Relaxed structures: P-3m1 CaMg2Sb2(10-11) on P3121 Te(10-10)

4 cells of CaMg2Sb2(10-11) on 6 of Te(10-10), with [11-2-3] along [1-210]; the film is strained by +1.6% and −1.3% in the plane and +0.2% along its normal. The learned potential PET-MAD placed the film on the substrate, for up to three pairs of terminations. DFT then relaxed up to 6 Å on each side of the interface, with the rest of the substrate held and the rest of the film rigid, and the same atoms of each slab alone.

The interface (28 Ca, 56 Mg, 56 Sb and 108 Te atoms), relaxed in r2SCAN+rVV10:
248
Lattice="-8.9331 0 0 -4.4666 -17.851 0 0 0 60.48" pbc="T T F"
Te -10.651 -12.013 6.925
Te -6.184 -12.013 6.925
Te -6.184 -6.063 6.925
Te -1.718 -6.063 6.925
Te -6.184 -0.113 6.925
Te -1.718 -0.113 6.925
Te -12.331 -15.95 7.838
Te -7.864 -15.95 7.838
Te -7.864 -9.999 7.838
Te -3.398 -9.999 7.838
Te -7.865 -4.049 7.838
Te -3.398 -4.049 7.838
Te -10.583 -13.975 8.95
Te -6.116 -13.975 8.95
Te -10.583 -8.024 8.95
Te -6.116 -8.024 8.95
Te -6.116 -2.074 8.95
Te -1.65 -2.074 8.95
Te -8.361 -11.915 10.846
Te -3.894 -11.915 10.846
Te -8.361 -5.965 10.846
Te -3.894 -5.965 10.846
Te -8.361 -0.014 10.846
Te -3.894 -0.014 10.846
Te -10.118 -15.868 11.859
Te -5.651 -15.868 11.859
Te -10.118 -9.917 11.859
Te -5.651 -9.917 11.859
Te -5.651 -3.967 11.859
Te -1.185 -3.967 11.859
Te -8.341 -13.884 12.885
Te -3.874 -13.884 12.885
Te -8.341 -7.934 12.885
Te -3.874 -7.934 12.885
Te -8.341 -1.983 12.885
Te -3.874 -1.983 12.885
Te -10.574 -11.901 14.701
Te -6.107 -11.901 14.701
Te -6.107 -5.95 14.701
Te -1.641 -5.95 14.701
Te -6.107 0 14.701
Te -1.641 0 14.701
Te -12.351 -15.868 15.727
Te -7.885 -15.868 15.727
Te -7.885 -9.917 15.727
Te -3.418 -9.917 15.727
Te -7.885 -3.967 15.727
Te -3.418 -3.967 15.727
Te -10.574 -13.884 16.753
Te -6.107 -13.884 16.753
Te -10.574 -7.934 16.753
Te -6.107 -7.934 16.753
Te -6.107 -1.983 16.753
Te -1.641 -1.983 16.753
Te -8.341 -11.901 18.569
Te -3.874 -11.901 18.569
Te -8.341 -5.95 18.569
Te -3.874 -5.95 18.569
Te -8.341 0 18.569
Te -3.874 0 18.569
Te -10.118 -15.868 19.595
Te -5.651 -15.868 19.595
Te -10.118 -9.917 19.595
Te -5.651 -9.917 19.595
Te -5.651 -3.967 19.595
Te -1.185 -3.967 19.595
Te -8.341 -13.884 20.621
Te -3.874 -13.884 20.621
Te -8.341 -7.934 20.621
Te -3.874 -7.934 20.621
Te -8.341 -1.983 20.621
Te -3.874 -1.983 20.621
Te -10.574 -11.901 22.437
Te -6.107 -11.901 22.437
Te -6.107 -5.95 22.437
Te -1.641 -5.95 22.437
Te -6.107 0 22.437
Te -1.641 0 22.437
Te -12.351 -15.868 23.463
Te -7.885 -15.868 23.463
Te -7.885 -9.917 23.463
Te -3.418 -9.917 23.463
Te -7.885 -3.967 23.463
Te -3.418 -3.967 23.463
Te -10.615 -13.862 24.48
Te -6.166 -13.871 24.482
Te -10.521 -7.906 24.531
Te -6.112 -7.933 24.505
Te -6.068 -2.024 24.468
Te -1.697 -1.938 24.505
Te -3.919 -11.749 26.13
Te -3.919 -5.951 26.335
Te -8.025 -0.093 26.324
Te -8.509 -11.871 26.408
Te -8.407 -6.096 26.407
Te -8.098 -17.751 26.992
Te -5.817 -10.021 27.243
Te -5.777 -4.061 27.225
Te -1.092 -4.018 27.388
Te -5.229 -15.982 27.52
Te -10.26 -10.013 27.553
Te -12.286 -13.849 27.981
Te -8.147 -2.005 28.398
Te -4.441 -7.814 28.483
Te -9.258 -15.652 28.582
Te -7.466 -13.492 28.588
Te -3.955 -2.233 28.583
Te -8.809 -7.893 28.848
Mg -4.869 -17.073 30.318
Mg -1.435 -3.711 30.352
Mg -2.498 -8.167 30.546
Mg -3.796 -12.687 30.563
Sb -3.453 -5.516 31.139
Sb -4.622 -10.052 31.169
Sb -2.324 -1.069 31.219
Sb -5.794 -14.535 31.303
Ca -6.243 -7.179 31.436
Sb -11.318 -17.758 31.59
Ca -8.546 -16.167 31.648
Ca -7.458 -11.753 31.554
Sb -7.887 -4.383 31.601
Ca -5.194 -2.666 31.557
Sb -10.217 -13.347 31.749
Sb -9.001 -8.884 31.842
Mg -9.863 -6.178 32.546
Mg -8.754 -1.798 32.521
Mg -12.149 -15.229 32.572
Mg -11.057 -10.759 32.55
Mg -5.048 -9.887 33.974
Mg -3.916 -5.433 33.951
Mg -2.803 -0.987 34.005
Mg -6.214 -14.358 34.065
Sb -5.927 -7.283 34.713
Sb -4.818 -2.834 34.737
Sb -8.19 -16.245 34.782
Sb -7.059 -11.736 34.75
Ca -9.858 -13.395 35.022
Ca -7.598 -4.465 34.992
Ca -6.506 -0.012 35.004
Ca -8.709 -8.916 35.101
Sb -10.372 -6.103 35.349
Sb -9.253 -1.652 35.347
Sb -12.627 -15.039 35.368
Sb -11.49 -10.562 35.358
Mg -5.674 -16.893 36.103
Mg -4.557 -12.43 36.103
Mg -3.441 -7.968 36.103
Mg -2.324 -3.505 36.103
Mg -8.592 -16.1 37.54
Mg -7.475 -11.637 37.54
Mg -6.359 -7.175 37.54
Mg -5.242 -2.712 37.54
Sb -9.47 -13.495 38.292
Sb -8.353 -9.032 38.292
Sb -7.237 -4.569 38.292
Sb -6.12 -0.106 38.292
Ca -12.253 -15.135 38.597
Ca -11.136 -10.672 38.597
Ca -10.02 -6.21 38.597
Ca -8.903 -1.747 38.597
Sb -6.101 -16.773 38.906
Sb -4.984 -12.31 38.906
Sb -3.868 -7.847 38.906
Sb -2.751 -3.384 38.906
Mg -6.976 -14.166 39.662
Mg -5.859 -9.703 39.662
Mg -4.743 -5.24 39.662
Mg -3.626 -0.778 39.662
Mg -11.011 -17.836 41.098
Mg -9.894 -13.373 41.098
Mg -8.777 -8.91 41.098
Mg -7.661 -4.447 41.098
Sb -11.889 -15.23 41.851
Sb -10.772 -10.768 41.851
Sb -9.655 -6.305 41.851
Sb -8.539 -1.842 41.851
Ca -5.739 -16.871 42.156
Ca -4.622 -12.408 42.156
Ca -3.505 -7.945 42.156
Ca -2.389 -3.483 42.156
Sb -7.403 -14.046 42.465
Sb -6.287 -9.583 42.465
Sb -5.17 -5.12 42.465
Sb -4.053 -0.657 42.465
Mg -9.395 -15.902 43.22
Mg -8.278 -11.439 43.22
Mg -7.162 -6.976 43.22
Mg -6.045 -2.513 43.22
Mg -12.313 -15.109 44.657
Mg -11.196 -10.646 44.657
Mg -10.08 -6.183 44.657
Mg -8.963 -1.72 44.657
Sb -5.375 -16.966 45.41
Sb -4.258 -12.503 45.41
Sb -3.141 -8.04 45.41
Sb -2.025 -3.578 45.41
Ca -7.041 -14.144 45.715
Ca -5.924 -9.681 45.715
Ca -4.808 -5.218 45.715
Ca -3.691 -0.755 45.715
Sb -9.822 -15.781 46.023
Sb -8.706 -11.318 46.023
Sb -7.589 -6.856 46.023
Sb -6.472 -2.393 46.023
Mg -11.814 -17.637 46.779
Mg -10.697 -13.175 46.779
Mg -9.581 -8.712 46.779
Mg -8.464 -4.249 46.779
Mg -5.799 -16.844 48.216
Mg -4.682 -12.381 48.216
Mg -3.566 -7.919 48.216
Mg -2.449 -3.456 48.216
Sb -6.677 -14.239 48.968
Sb -5.56 -9.776 48.968
Sb -4.444 -5.313 48.968
Sb -3.327 -0.851 48.968
Ca -9.435 -15.889 49.31
Ca -8.319 -11.427 49.31
Ca -7.202 -6.964 49.31
Ca -6.085 -2.501 49.31
Sb -12.243 -17.511 49.574
Sb -11.126 -13.048 49.574
Sb -10.01 -8.586 49.574
Sb -8.893 -4.123 49.574
Mg -4.215 -14.9 50.355
Mg -3.099 -10.437 50.355
Mg -1.982 -5.974 50.355
Mg -0.866 -1.511 50.355
Mg -7.178 -14.101 51.751
Mg -6.061 -9.639 51.751
Mg -4.944 -5.176 51.751
Mg -3.828 -0.713 51.751
Sb -9.105 -15.98 52.635
Sb -7.988 -11.518 52.635
Sb -6.872 -7.055 52.635
Sb -5.755 -2.592 52.635
Ca -11.835 -17.631 52.71
Ca -10.719 -13.168 52.71
Ca -9.602 -8.705 52.71
Ca -8.485 -4.242 52.71
Sb -4.567 -14.788 53.187
Sb -3.451 -10.325 53.187
Sb -2.334 -5.862 53.187
Sb -1.218 -1.399 53.187
Mg -6.563 -16.65 53.567
Mg -5.447 -12.187 53.567
Mg -4.33 -7.724 53.567
Mg -3.213 -3.261 53.567

The strained slab of P-3m1 CaMg2Sb2(10-11) alone (28 Ca, 56 Mg and 56 Sb atoms), relaxed in r2SCAN+rVV10:
140
Lattice="-8.9331 0 0 -4.4666 -17.851 0 0 0 35.84" pbc="T T F"
Mg -4.922 -17.077 6.518
Mg -3.805 -12.614 6.519
Mg -2.689 -8.152 6.519
Mg -1.572 -3.689 6.519
Sb -5.81 -14.474 6.874
Sb -4.694 -10.011 6.874
Sb -3.577 -5.548 6.874
Sb -2.46 -1.086 6.874
Sb -11.311 -17.753 7.439
Ca -8.585 -16.101 7.376
Sb -10.194 -13.29 7.439
Ca -7.469 -11.639 7.376
Sb -9.078 -8.828 7.439
Ca -6.352 -7.176 7.376
Sb -7.961 -4.365 7.439
Ca -5.235 -2.713 7.376
Mg -12.12 -15.168 8.334
Mg -11.003 -10.705 8.334
Mg -9.887 -6.242 8.334
Mg -8.77 -1.779 8.334
Mg -6.156 -14.363 9.712
Mg -5.04 -9.9 9.712
Mg -3.923 -5.437 9.712
Mg -2.806 -0.974 9.712
Sb -8.168 -16.217 10.495
Sb -7.051 -11.755 10.495
Sb -5.935 -7.292 10.495
Sb -4.818 -2.829 10.495
Ca -10.973 -17.845 10.767
Ca -9.857 -13.383 10.767
Ca -8.74 -8.92 10.767
Ca -7.624 -4.457 10.767
Sb -12.623 -15.025 11.117
Sb -11.507 -10.562 11.117
Sb -10.39 -6.099 11.118
Sb -9.273 -1.637 11.118
Mg -5.682 -16.886 11.848
Mg -4.566 -12.424 11.848
Mg -3.449 -7.961 11.848
Mg -2.332 -3.498 11.848
Mg -8.6 -16.093 13.285
Mg -7.484 -11.63 13.285
Mg -6.367 -7.168 13.285
Mg -5.25 -2.705 13.285
Sb -9.478 -13.488 14.038
Sb -8.362 -9.025 14.038
Sb -7.245 -4.562 14.038
Sb -6.128 -0.1 14.038
Ca -12.261 -15.128 14.342
Ca -11.145 -10.665 14.342
Ca -10.028 -6.203 14.342
Ca -8.911 -1.74 14.342
Sb -6.109 -16.766 14.651
Sb -4.993 -12.303 14.651
Sb -3.876 -7.84 14.651
Sb -2.76 -3.377 14.651
Mg -6.985 -14.159 15.407
Mg -5.868 -9.696 15.407
Mg -4.751 -5.234 15.407
Mg -3.635 -0.771 15.407
Mg -11.019 -17.829 16.844
Mg -9.903 -13.366 16.844
Mg -8.786 -8.903 16.844
Mg -7.669 -4.441 16.844
Sb -11.897 -15.223 17.596
Sb -10.781 -10.761 17.596
Sb -9.664 -6.298 17.596
Sb -8.547 -1.835 17.596
Ca -5.747 -16.864 17.901
Ca -4.63 -12.401 17.901
Ca -3.514 -7.938 17.901
Ca -2.397 -3.476 17.901
Sb -7.412 -14.039 18.21
Sb -6.295 -9.576 18.21
Sb -5.178 -5.113 18.21
Sb -4.062 -0.65 18.21
Mg -9.404 -15.895 18.966
Mg -8.287 -11.432 18.966
Mg -7.17 -6.969 18.966
Mg -6.054 -2.506 18.966
Mg -12.322 -15.102 20.403
Mg -11.205 -10.639 20.403
Mg -10.088 -6.176 20.403
Mg -8.972 -1.713 20.403
Sb -5.383 -16.959 21.155
Sb -4.266 -12.496 21.155
Sb -3.15 -8.034 21.155
Sb -2.033 -3.571 21.155
Ca -7.049 -14.137 21.46
Ca -5.933 -9.674 21.46
Ca -4.816 -5.211 21.46
Ca -3.7 -0.749 21.46
Sb -9.831 -15.774 21.769
Sb -8.714 -11.312 21.769
Sb -7.597 -6.849 21.769
Sb -6.481 -2.386 21.769
Mg -11.822 -17.63 22.525
Mg -10.706 -13.168 22.525
Mg -9.589 -8.705 22.525
Mg -8.473 -4.242 22.525
Mg -5.807 -16.837 23.962
Mg -4.691 -12.374 23.962
Mg -3.574 -7.912 23.962
Mg -2.457 -3.449 23.962
Sb -6.685 -14.232 24.714
Sb -5.569 -9.769 24.714
Sb -4.452 -5.306 24.714
Sb -3.335 -0.844 24.714
Ca -9.444 -15.882 25.056
Ca -8.327 -11.42 25.056
Ca -7.21 -6.957 25.056
Ca -6.094 -2.494 25.056
Sb -12.252 -17.504 25.32
Sb -11.135 -13.041 25.32
Sb -10.018 -8.579 25.32
Sb -8.902 -4.116 25.32
Mg -4.224 -14.893 26.101
Mg -3.107 -10.43 26.101
Mg -1.991 -5.967 26.101
Mg -0.874 -1.504 26.101
Mg -7.186 -14.094 27.496
Mg -6.069 -9.632 27.496
Mg -4.953 -5.169 27.496
Mg -3.836 -0.706 27.496
Sb -9.113 -15.973 28.381
Sb -7.997 -11.511 28.381
Sb -6.88 -7.048 28.381
Sb -5.763 -2.585 28.381
Ca -11.844 -17.624 28.456
Ca -10.727 -13.161 28.456
Ca -9.61 -8.698 28.456
Ca -8.494 -4.236 28.456
Sb -4.576 -14.781 28.933
Sb -3.459 -10.318 28.933
Sb -2.343 -5.855 28.933
Sb -1.226 -1.393 28.933
Mg -6.572 -16.643 29.312
Mg -5.455 -12.18 29.312
Mg -4.338 -7.717 29.312
Mg -3.222 -3.255 29.312
